Relaxed structures from a DFT study of MoH2Cp2 adsorbed on Mo(111)

They can include metastable forms and reference structures, such as a clean host or a free molecule. Learned potentials proposed many of the starting structures, and made any amorphous part.

A slab (C10H12Mo109), relaxed in rev-vdW-DF2 with the first 54 atoms held:
131
Lattice="13.3588 0 0 -6.6794 11.5691 0 0 0 27.5" pbc="T T F"
Mo 0 2.571 6
Mo 4.453 2.571 6
Mo 8.906 2.571 6
Mo -2.226 6.427 6
Mo 2.227 6.427 6
Mo 6.679 6.427 6
Mo -4.453 10.284 6
Mo 0 10.284 6
Mo 4.453 10.284 6
Mo 2.227 1.286 6.909
Mo 6.679 1.286 6.909
Mo 11.132 1.286 6.909
Mo 0 5.142 6.909
Mo 4.453 5.142 6.909
Mo 8.906 5.142 6.909
Mo -2.226 8.998 6.909
Mo 2.226 8.998 6.909
Mo 6.679 8.998 6.909
Mo 0 0 7.818
Mo 4.453 0 7.818
Mo 8.906 0 7.818
Mo -2.227 3.856 7.818
Mo 2.226 3.856 7.818
Mo 6.679 3.856 7.818
Mo -4.453 7.713 7.818
Mo 0 7.713 7.818
Mo 4.453 7.713 7.818
Mo 0 2.571 8.727
Mo 4.453 2.571 8.727
Mo 8.906 2.571 8.727
Mo -2.226 6.427 8.727
Mo 2.227 6.427 8.727
Mo 6.679 6.427 8.727
Mo -4.453 10.284 8.727
Mo 0 10.284 8.727
Mo 4.453 10.284 8.727
Mo 2.227 1.286 9.636
Mo 6.679 1.286 9.636
Mo 11.132 1.286 9.636
Mo 0 5.142 9.636
Mo 4.453 5.142 9.636
Mo 8.906 5.142 9.636
Mo -2.226 8.998 9.636
Mo 2.226 8.998 9.636
Mo 6.679 8.998 9.636
Mo 0 0 10.545
Mo 4.453 0 10.545
Mo 8.906 0 10.545
Mo -2.227 3.856 10.545
Mo 2.226 3.856 10.545
Mo 6.679 3.856 10.545
Mo -4.453 7.713 10.545
Mo 0 7.713 10.545
Mo 4.453 7.713 10.545
Mo -0.004 2.567 11.458
Mo 4.453 2.573 11.463
Mo 8.904 2.584 11.463
Mo -2.234 6.43 11.472
Mo 2.229 6.427 11.463
Mo 6.678 6.426 11.461
Mo -4.456 10.278 11.473
Mo -0.001 10.284 11.466
Mo 4.464 10.276 11.462
Mo 2.225 1.278 12.386
Mo 6.679 1.287 12.388
Mo 11.137 1.287 12.385
Mo -0.006 5.141 12.386
Mo 4.456 5.144 12.395
Mo 8.91 5.16 12.399
Mo -2.217 9.003 12.375
Mo 2.228 8.996 12.384
Mo 6.7 8.99 12.397
Mo 8.921 0.009 13.282
Mo 2.219 3.851 13.27
Mo 6.681 3.866 13.297
Mo 11.112 3.869 13.298
Mo -4.444 7.717 13.331
Mo -0.011 7.713 13.287
Mo 4.46 7.709 13.291
Mo 6.682 11.542 13.298
Mo -2.231 11.559 13.291
Mo 6.726 6.457 14.226
Mo 0.002 2.568 14.268
Mo 4.461 2.568 14.259
Mo 8.905 2.574 14.251
Mo 2.229 6.433 14.259
Mo -2.253 6.451 14.261
Mo -4.442 10.241 14.268
Mo 0.036 10.3 14.264
Mo 4.457 10.276 14.251
Mo 2.214 1.27 15.008
Mo 6.702 1.269 15.009
Mo 11.136 1.285 15.007
Mo -0.014 5.137 15.007
Mo 4.433 5.126 15.029
Mo 2.221 9.027 15.008
Mo 8.906 5.145 15.123
Mo -2.204 9.007 15.05
Mo 6.686 8.991 15.123
Mo 8.942 0.018 15.742
Mo 4.453 0.108 15.726
Mo 2.179 3.833 15.724
Mo 0.094 7.662 15.725
Mo -0.008 0.033 15.753
Mo -2.199 3.823 15.753
Mo 6.692 3.819 15.776
Mo 4.417 7.749 15.783
Mo -4.333 7.765 16.088
H 7.889 4.999 16.797
H 6.054 8.221 16.789
Mo 6.291 6.227 16.972
H -1.83 9.325 17.24
C -2.749 8.726 17.462
H -1.918 6.636 17.662
H 4.101 4.17 17.794
C -2.739 7.333 17.826
H -4.302 10.324 17.805
C -4.004 9.282 17.9
H 3.424 6.795 18.012
C 4.732 4.966 18.189
C 4.393 6.359 18.284
C -3.983 7.032 18.408
C 8.6 8.236 18.463
C 5.997 4.777 18.817
H 9.079 6.048 18.751
H 6.514 3.826 18.932
H 7.61 8.35 18.885
C 5.441 7.003 19.021
C 6.431 6.036 19.334
H 5.457 8.058 19.285
H 7.333 6.21 19.91

A slab (C10H12Mo109), relaxed in rev-vdW-DF2 with the first 54 atoms held:
131
Lattice="13.3588 0 0 -6.6794 11.5691 0 0 0 27.5" pbc="T T F"
Mo 0 2.571 6
Mo 4.453 2.571 6
Mo 8.906 2.571 6
Mo -2.226 6.427 6
Mo 2.227 6.427 6
Mo 6.679 6.427 6
Mo -4.453 10.284 6
Mo 0 10.284 6
Mo 4.453 10.284 6
Mo 2.227 1.286 6.909
Mo 6.679 1.286 6.909
Mo 11.132 1.286 6.909
Mo 0 5.142 6.909
Mo 4.453 5.142 6.909
Mo 8.906 5.142 6.909
Mo -2.226 8.998 6.909
Mo 2.226 8.998 6.909
Mo 6.679 8.998 6.909
Mo 0 0 7.818
Mo 4.453 0 7.818
Mo 8.906 0 7.818
Mo -2.227 3.856 7.818
Mo 2.226 3.856 7.818
Mo 6.679 3.856 7.818
Mo -4.453 7.713 7.818
Mo 0 7.713 7.818
Mo 4.453 7.713 7.818
Mo 0 2.571 8.727
Mo 4.453 2.571 8.727
Mo 8.906 2.571 8.727
Mo -2.226 6.427 8.727
Mo 2.227 6.427 8.727
Mo 6.679 6.427 8.727
Mo -4.453 10.284 8.727
Mo 0 10.284 8.727
Mo 4.453 10.284 8.727
Mo 2.227 1.286 9.636
Mo 6.679 1.286 9.636
Mo 11.132 1.286 9.636
Mo 0 5.142 9.636
Mo 4.453 5.142 9.636
Mo 8.906 5.142 9.636
Mo -2.226 8.998 9.636
Mo 2.226 8.998 9.636
Mo 6.679 8.998 9.636
Mo 0 0 10.545
Mo 4.453 0 10.545
Mo 8.906 0 10.545
Mo -2.227 3.856 10.545
Mo 2.226 3.856 10.545
Mo 6.679 3.856 10.545
Mo -4.453 7.713 10.545
Mo 0 7.713 10.545
Mo 4.453 7.713 10.545
Mo 0.012 2.564 11.447
Mo 4.466 2.581 11.476
Mo 8.905 2.578 11.464
Mo -2.238 6.425 11.464
Mo 2.226 6.422 11.46
Mo 6.681 6.429 11.468
Mo -4.454 10.268 11.473
Mo -0.014 10.292 11.464
Mo 4.457 10.285 11.458
Mo 2.25 1.276 12.39
Mo 6.676 1.299 12.402
Mo 11.147 1.284 12.371
Mo 0.002 5.13 12.374
Mo 4.466 5.144 12.405
Mo 8.887 5.148 12.369
Mo -2.243 8.994 12.402
Mo 2.208 9.007 12.371
Mo 6.681 8.986 12.411
Mo 4.439 7.718 13.245
Mo 4.46 0.001 13.305
Mo 8.9 0.015 13.279
Mo 2.26 3.862 13.287
Mo 6.714 3.894 13.338
Mo 11.131 3.856 13.272
Mo -0.025 7.708 13.281
Mo 8.882 7.679 13.347
Mo -6.665 11.541 13.287
Mo 0.055 2.535 14.222
Mo 8.913 2.562 14.197
Mo -2.228 6.411 14.232
Mo 2.2 6.431 14.239
Mo 4.455 10.303 14.238
Mo 4.509 2.599 14.294
Mo 6.644 6.43 14.285
Mo -4.456 10.256 14.291
Mo 0.001 10.28 14.267
Mo 2.266 1.272 15.006
Mo 6.705 1.312 15.045
Mo 11.153 1.28 14.999
Mo 0.014 5.121 15.001
Mo -2.247 8.967 15.04
Mo 2.16 9.034 14.978
Mo 8.987 5.11 15.128
Mo 4.434 5.158 15.106
Mo 6.653 9 15.12
Mo 0.011 0.047 15.747
Mo 4.452 0.003 15.745
Mo 8.907 -0.001 15.728
Mo 2.193 3.827 15.742
Mo -0.036 7.705 15.728
Mo 4.299 7.818 15.731
Mo -2.017 3.739 15.773
Mo 6.712 3.894 15.938
Mo 8.871 7.674 15.858
H 5.388 5.011 16.851
H 7.239 8.152 16.926
C 9.674 4.475 17.149
Mo 6.018 6.757 17.308
C 9.184 5.86 17.355
C 8.575 3.597 17.593
H 10.707 4.258 17.607
H -3.401 6.608 17.639
H 8.673 2.514 17.652
H 2.956 7.179 17.731
H 4.54 9.385 17.995
C 7.574 4.366 18.2
C 7.937 5.792 18.158
C 3.938 7.219 18.224
C 4.769 8.383 18.364
H 6.782 3.957 18.831
C 4.513 6.167 19.016
H 4.111 5.162 19.116
H 8.02 6.317 19.116
C 5.868 8.026 19.225
H 6.668 8.689 19.542
C 5.661 6.683 19.656
H 6.304 6.123 20.329

A slab (C10H12Mo109), relaxed in rev-vdW-DF2 with the first 54 atoms held:
131
Lattice="13.3588 0 0 -6.6794 11.5691 0 0 0 27.5" pbc="T T F"
Mo 0 2.571 6
Mo 4.453 2.571 6
Mo 8.906 2.571 6
Mo -2.226 6.427 6
Mo 2.227 6.427 6
Mo 6.679 6.427 6
Mo -4.453 10.284 6
Mo 0 10.284 6
Mo 4.453 10.284 6
Mo 2.227 1.286 6.909
Mo 6.679 1.286 6.909
Mo 11.132 1.286 6.909
Mo 0 5.142 6.909
Mo 4.453 5.142 6.909
Mo 8.906 5.142 6.909
Mo -2.226 8.998 6.909
Mo 2.226 8.998 6.909
Mo 6.679 8.998 6.909
Mo 0 0 7.818
Mo 4.453 0 7.818
Mo 8.906 0 7.818
Mo -2.227 3.856 7.818
Mo 2.226 3.856 7.818
Mo 6.679 3.856 7.818
Mo -4.453 7.713 7.818
Mo 0 7.713 7.818
Mo 4.453 7.713 7.818
Mo 0 2.571 8.727
Mo 4.453 2.571 8.727
Mo 8.906 2.571 8.727
Mo -2.226 6.427 8.727
Mo 2.227 6.427 8.727
Mo 6.679 6.427 8.727
Mo -4.453 10.284 8.727
Mo 0 10.284 8.727
Mo 4.453 10.284 8.727
Mo 2.227 1.286 9.636
Mo 6.679 1.286 9.636
Mo 11.132 1.286 9.636
Mo 0 5.142 9.636
Mo 4.453 5.142 9.636
Mo 8.906 5.142 9.636
Mo -2.226 8.998 9.636
Mo 2.226 8.998 9.636
Mo 6.679 8.998 9.636
Mo 0 0 10.545
Mo 4.453 0 10.545
Mo 8.906 0 10.545
Mo -2.227 3.856 10.545
Mo 2.226 3.856 10.545
Mo 6.679 3.856 10.545
Mo -4.453 7.713 10.545
Mo 0 7.713 10.545
Mo 4.453 7.713 10.545
Mo 0.007 2.572 11.465
Mo 4.45 2.572 11.466
Mo 8.901 2.577 11.463
Mo -2.228 6.428 11.465
Mo 2.23 6.423 11.459
Mo 6.683 6.426 11.47
Mo -4.462 10.277 11.467
Mo 0.001 10.284 11.459
Mo 4.454 10.28 11.463
Mo -2.236 9.001 12.334
Mo 2.233 1.278 12.404
Mo 6.671 1.291 12.393
Mo 11.134 1.289 12.396
Mo 0.012 5.141 12.393
Mo 4.459 5.138 12.398
Mo 8.904 5.153 12.406
Mo 2.232 8.99 12.379
Mo 6.681 8.993 12.378
Mo 8.902 0.012 13.287
Mo 2.232 3.836 13.301
Mo -2.225 3.858 13.295
Mo 6.688 3.852 13.309
Mo -4.46 7.727 13.31
Mo -0.015 7.727 13.282
Mo 4.461 7.716 13.291
Mo -2.24 11.549 13.275
Mo 6.679 11.558 13.271
Mo -2.23 6.42 14.21
Mo -4.45 10.278 14.232
Mo 0.004 10.298 14.181
Mo 4.457 10.306 14.242
Mo 4.458 2.542 14.284
Mo 0.002 2.571 14.267
Mo 8.915 2.588 14.269
Mo 2.231 6.42 14.266
Mo 6.714 6.435 14.272
Mo 6.649 1.257 15.034
Mo 11.124 1.294 15.017
Mo 4.47 5.139 15.013
Mo 0.004 5.161 15.017
Mo -2.245 8.987 15.044
Mo 2.22 9.012 15.003
Mo 2.243 1.264 15.084
Mo 8.931 5.179 15.053
Mo 6.666 8.983 15.065
Mo 8.901 0.007 15.731
Mo 6.675 3.844 15.745
Mo -2.204 3.858 15.74
Mo 2.233 3.878 15.747
Mo 4.405 7.682 15.737
Mo 0.002 0.012 15.804
Mo 0.08 7.711 15.75
Mo -4.371 7.758 15.933
Mo -2.194 11.52 15.88
H 1.707 0.1 16.758
H 7.328 8.346 16.85
C -1.56 9.492 17.194
C -2.452 8.297 17.259
H -0.456 9.385 17.304
H -1.98 7.329 17.489
Mo -5.527 9.963 17.58
H 4.692 9.964 17.62
C -2.199 10.593 17.915
H 12.509 0.786 18.094
C -3.638 8.689 18.1
C 5.563 10.127 18.255
C -3.444 10.092 18.508
H -1.595 11.328 18.464
C 6.183 11.39 18.483
H -3.978 7.951 18.836
C 6.249 9.151 19.047
H 6.012 8.09 19.094
C -6.125 11.204 19.44
H -3.634 10.407 19.537
H 1.204 0.417 19.824
C 7.256 9.822 19.799
H 7.931 9.354 20.511

A slab (C10H12Mo109), relaxed in rev-vdW-DF2 with the first 54 atoms held:
131
Lattice="13.3588 0 0 -6.6794 11.5691 0 0 0 27.5" pbc="T T F"
Mo 0 2.571 6
Mo 4.453 2.571 6
Mo 8.906 2.571 6
Mo -2.226 6.427 6
Mo 2.227 6.427 6
Mo 6.679 6.427 6
Mo -4.453 10.284 6
Mo 0 10.284 6
Mo 4.453 10.284 6
Mo 2.227 1.286 6.909
Mo 6.679 1.286 6.909
Mo 11.132 1.286 6.909
Mo 0 5.142 6.909
Mo 4.453 5.142 6.909
Mo 8.906 5.142 6.909
Mo -2.226 8.998 6.909
Mo 2.226 8.998 6.909
Mo 6.679 8.998 6.909
Mo 0 0 7.818
Mo 4.453 0 7.818
Mo 8.906 0 7.818
Mo -2.227 3.856 7.818
Mo 2.226 3.856 7.818
Mo 6.679 3.856 7.818
Mo -4.453 7.713 7.818
Mo 0 7.713 7.818
Mo 4.453 7.713 7.818
Mo 0 2.571 8.727
Mo 4.453 2.571 8.727
Mo 8.906 2.571 8.727
Mo -2.226 6.427 8.727
Mo 2.227 6.427 8.727
Mo 6.679 6.427 8.727
Mo -4.453 10.284 8.727
Mo 0 10.284 8.727
Mo 4.453 10.284 8.727
Mo 2.227 1.286 9.636
Mo 6.679 1.286 9.636
Mo 11.132 1.286 9.636
Mo 0 5.142 9.636
Mo 4.453 5.142 9.636
Mo 8.906 5.142 9.636
Mo -2.226 8.998 9.636
Mo 2.226 8.998 9.636
Mo 6.679 8.998 9.636
Mo 0 0 10.545
Mo 4.453 0 10.545
Mo 8.906 0 10.545
Mo -2.227 3.856 10.545
Mo 2.226 3.856 10.545
Mo 6.679 3.856 10.545
Mo -4.453 7.713 10.545
Mo 0 7.713 10.545
Mo 4.453 7.713 10.545
Mo 0.003 2.569 11.462
Mo 4.452 2.577 11.468
Mo 8.906 2.572 11.467
Mo -2.23 6.426 11.466
Mo 2.234 6.426 11.467
Mo 6.679 6.425 11.451
Mo -4.456 10.281 11.467
Mo 0.002 10.284 11.47
Mo 4.451 10.281 11.464
Mo 2.23 1.285 12.382
Mo 6.684 1.279 12.4
Mo 11.13 1.29 12.396
Mo 0.001 5.143 12.352
Mo 4.45 5.145 12.384
Mo 8.92 5.133 12.388
Mo -2.212 8.994 12.393
Mo 2.215 9.001 12.402
Mo 6.672 8.998 12.385
Mo 4.449 -0.001 13.288
Mo 8.92 0.003 13.298
Mo -2.211 3.867 13.282
Mo 2.21 3.871 13.302
Mo 6.682 3.863 13.297
Mo 0 7.68 13.28
Mo 4.452 7.716 13.312
Mo 8.904 7.71 13.29
Mo 6.67 11.56 13.297
Mo -0.015 2.573 14.222
Mo -2.219 6.423 14.219
Mo 6.679 6.429 14.182
Mo 2.225 6.452 14.238
Mo 4.465 2.564 14.258
Mo 8.917 2.577 14.272
Mo -4.447 10.281 14.257
Mo 0.012 10.265 14.29
Mo 4.446 10.27 14.279
Mo 2.212 1.291 15.004
Mo 6.684 1.269 15.018
Mo 11.147 1.318 15.036
Mo -2.199 8.987 15.013
Mo 2.18 8.991 15.048
Mo -0.013 5.143 15.101
Mo 4.415 5.135 15.061
Mo 8.921 5.14 15.057
Mo 6.675 9.026 15.067
Mo 4.441 0.007 15.732
Mo 8.924 0.011 15.74
Mo 0 0.022 15.758
Mo 2.273 3.795 15.763
Mo -2.228 3.89 15.844
Mo 6.685 3.861 15.768
Mo -4.452 7.713 15.759
Mo -0.048 7.694 15.841
Mo 4.432 7.731 15.813
H 5.399 4.966 16.709
H 7.313 8.265 16.721
Mo 6.604 6.471 16.924
C -0.415 4.535 17.446
C 0.306 5.821 17.453
H 1.382 5.871 17.64
H 0.103 3.593 17.651
C -1.759 4.805 17.952
C -0.623 6.825 17.956
C -1.858 6.19 18.212
H 10.929 4.053 18.389
H -0.342 7.799 18.378
H -2.747 6.696 18.589
C 6.336 5.279 18.947
H 4.308 6.253 18.938
C 5.39 6.355 18.926
C 6.121 7.577 18.932
H 5.698 8.578 18.944
H 6.094 4.219 18.974
H 8.574 5.274 18.978
C 7.645 5.836 18.963
C 7.516 7.253 18.957
H 8.33 7.974 18.994
